Relaxed structures: Au8Al3 with Ni on 13 of 32 Au sites

The cell and atoms relaxed within their starting symmetry. The learned potential PET-MAD chose the sites of any additives.

The crystal (Al12Au19Ni13), relaxed in r2SCAN:
44
Lattice="7.1387 -0.0449 0.2452 3.5286 6.3923 0.095 3.9804 2.0633 14.0638" pbc="T T T"
Al 6.829 0.15 0.836
Al 6.961 4.143 0.925
Ni 5.487 2.129 0.977
Au 5.81 6.417 1.339
Au 9.463 4.212 1.537
Ni 7.962 2.094 2.203
Ni 4.869 4.119 2.402
Ni 3.369 2.107 2.474
Ni 8.336 6.46 2.46
Al 5.723 2.065 3.405
Au 7.348 4.197 3.614
Au 10.879 6.328 3.638
Al 6.314 6.544 3.974
Al 9.925 3.993 4.147
Ni 8.566 2.05 4.81
Ni 3.827 2.102 4.937
Ni 5.063 4.443 4.921
Ni 8.623 6.176 5.002
Au 6.181 2.11 5.968
Al 7.563 4.301 6.261
Al 11.099 6.281 6.329
Ni 6.394 6.54 6.349
Ni 10.008 4.049 6.51
Al 3.922 2.1 7.297
Au 8.476 2.102 7.598
Au 5.264 4.493 7.569
Au 8.783 6.138 7.642
Au 10.137 3.769 9.42
Au 7.398 4.107 9.414
Au 10.908 6.494 9.406
Au 6.564 6.777 9.356
Au 5.343 2.117 9.478
Al 8.536 2.077 10.583
Al 5.017 4.484 10.612
Al 8.779 6.3 10.936
Ni 6.81 5.31 11.922
Au 6.482 2.563 12.083
Au 6.921 7.969 12.103
Au 9.252 4.04 12.201
Au 11.314 6.533 12.26
Au 11.813 4.186 13.61
Au 8.621 6.451 13.717
Al 7.259 4.157 14.079
Ni 12.058 8.347 14.06
